Relaxed surfaces of LiAu7 (Fm-3m)

Miller indices refer to the conventional cell with roughly a = 8.3 Å. A slab's termination, or an adsorbate's site, needn't be the most stable one. Unless it was free, the lattice is the bulk crystal's, which may come from another functional.

A (111) slab (14 Au and 2 Li atoms), relaxed in RPBE with the first 8 atoms held:
16
Lattice="5.8897 0 0 -2.9448 5.1006 0 0 0 21.4333" pbc="T T F"
Li 0 0 5.752
Au 2.945 0.001 5.823
Au 1.474 2.55 5.823
Au 4.416 2.55 5.823
Au 0 1.7 8.264
Au 2.945 1.7 8.264
Au -1.472 4.25 8.264
Au 1.472 4.25 8.264
Au 1.476 0.852 10.644
Au 4.414 0.852 10.644
Au 2.945 3.396 10.644
Li 0 3.4 10.713
Au 0 0 13.05
Au -1.447 2.565 13.057
Au 1.447 2.565 13.057
Au 0 5.071 13.057

A (111) slab with H added as an adsorbate (14 Au, 1 H and 2 Li atoms), relaxed in RPBE with the first 8 atoms held:
17
Lattice="5.8897 0 0 -2.9448 5.1006 0 0 0 21.4333" pbc="T T F"
Au 0 0 5.855
Au -1.446 2.566 5.862
Au 1.446 2.566 5.862
Au 0 5.07 5.862
Au 1.472 0.85 8.264
Au 4.417 0.85 8.264
Li 0 3.4 8.264
Au 2.945 3.4 8.264
Au 0.038 1.731 10.615
Au 2.973 1.716 10.641
Au -1.426 4.268 10.615
Au 1.531 4.284 10.772
Au -1.445 2.566 13.018
Li 0.119 0.069 13.176
Au 1.464 2.625 13.217
Au 0.06 5.056 13.217
H 1.907 1.101 14.062

A (111) slab with H added as an adsorbate (14 Au, 1 H and 2 Li atoms), relaxed in RPBE with the first 8 atoms held:
17
Lattice="5.8897 0 0 -2.9448 5.1006 0 0 0 21.4333" pbc="T T F"
Au 0 0 5.855
Au -1.446 2.566 5.862
Au 1.446 2.566 5.862
Au 0 5.07 5.862
Au 1.472 0.85 8.264
Au 4.417 0.85 8.264
Li 0 3.4 8.264
Au 2.945 3.4 8.264
Au 0 1.703 10.643
Au -1.47 4.249 10.643
Au 1.47 4.249 10.643
Au 2.945 1.7 10.696
Li 0 0 13.115
Au 2.945 0.057 13.185
Au 1.521 2.522 13.185
Au 4.368 2.522 13.185
H 0 3.4 13.895

A (111) slab with H added as an adsorbate (14 Au, 1 H and 2 Li atoms), relaxed in RPBE with the first 8 atoms held:
17
Lattice="5.8897 0 0 -2.9448 5.1006 0 0 0 21.4333" pbc="T T F"
Au 0 0 5.855
Au -1.446 2.566 5.862
Au 1.446 2.566 5.862
Au 0 5.07 5.862
Au 1.472 0.85 8.264
Au 4.417 0.85 8.264
Li 0 3.4 8.264
Au 2.945 3.4 8.264
Au 2.945 1.7 10.633
Au 0 1.695 10.675
Au -1.477 4.253 10.675
Au 1.477 4.253 10.675
Li 0 0 13.148
Au -1.426 2.577 13.195
Au 1.426 2.577 13.195
Au 0 5.047 13.195
H 2.945 1.7 13.92

A (111) slab with H added as an adsorbate (14 Au, 1 H and 2 Li atoms), relaxed in RPBE with the first 8 atoms held:
17
Lattice="5.8897 0 0 -2.9448 5.1006 0 0 0 21.4333" pbc="T T F"
Au 0 0 5.855
Au -1.446 2.566 5.862
Au 1.446 2.566 5.862
Au 0 5.07 5.862
Au 1.472 0.85 8.264
Au 4.417 0.85 8.264
Li 0 3.4 8.264
Au 2.945 3.4 8.264
Au -1.532 4.261 10.631
Au 1.416 4.262 10.63
Au -0.037 1.71 10.68
Au 2.888 1.716 10.652
Au 2.791 0.048 13.052
Au 1.331 2.617 13.123
Au 4.281 2.589 13.073
Li 5.744 0.017 13.178
H 1.438 2.792 14.713

A (111) slab with Cl added as an adsorbate (14 Au, 1 Cl and 2 Li atoms), relaxed in RPBE with the first 8 atoms held:
17
Lattice="5.8897 0 0 -2.9448 5.1006 0 0 0 21.4333" pbc="T T F"
Au 0 0 5.855
Au -1.446 2.566 5.862
Au 1.446 2.566 5.862
Au 0 5.07 5.862
Au 1.472 0.85 8.264
Au 4.417 0.85 8.264
Li 0 3.4 8.264
Au 2.945 3.4 8.264
Au -0.06 1.666 10.632
Au 2.876 1.659 10.644
Au -1.532 4.217 10.636
Au 1.414 4.215 10.617
Au 1.326 2.42 13.03
Au 4.285 2.471 13.012
Au -0.179 5.031 13.032
Li 0.031 0.008 13.819
Cl 1.392 4.217 15.151

A (111) slab with Cl added as an adsorbate (14 Au, 1 Cl and 2 Li atoms), relaxed in RPBE with the first 8 atoms held:
17
Lattice="5.8897 0 0 -2.9448 5.1006 0 0 0 21.4333" pbc="T T F"
Au 0 0 5.855
Au -1.446 2.566 5.862
Au 1.446 2.566 5.862
Au 0 5.07 5.862
Au 1.472 0.85 8.264
Au 4.417 0.85 8.264
Li 0 3.4 8.264
Au 2.945 3.4 8.264
Au 0.051 1.729 10.6
Au 2.974 1.717 10.634
Au -1.422 4.28 10.6
Au 1.53 4.284 10.707
Au -1.401 2.591 12.947
Au 3.081 0.02 13.063
Au 1.557 2.658 13.063
Li 2.892 5.07 13.677
Cl 1.468 0.847 15.108

A (111) slab (14 Au and 2 Li atoms), relaxed in RPBE with the first 8 atoms held:
16
Lattice="5.8897 0 0 -2.9448 5.1006 0 0 0 21.4333" pbc="T T F"
Au 0 0 5.855
Au -1.446 2.566 5.862
Au 1.446 2.566 5.862
Au 0 5.07 5.862
Au 1.472 0.85 8.264
Au 4.417 0.85 8.264
Li 0 3.4 8.264
Au 2.945 3.4 8.264
Au 0.013 1.714 10.64
Au -1.454 4.255 10.64
Au 1.482 4.256 10.644
Au 2.958 1.708 10.676
Au 2.966 0.009 13.131
Au -1.445 2.566 13.13
Au 1.491 2.564 13.131
Li 0.024 0.014 13.192
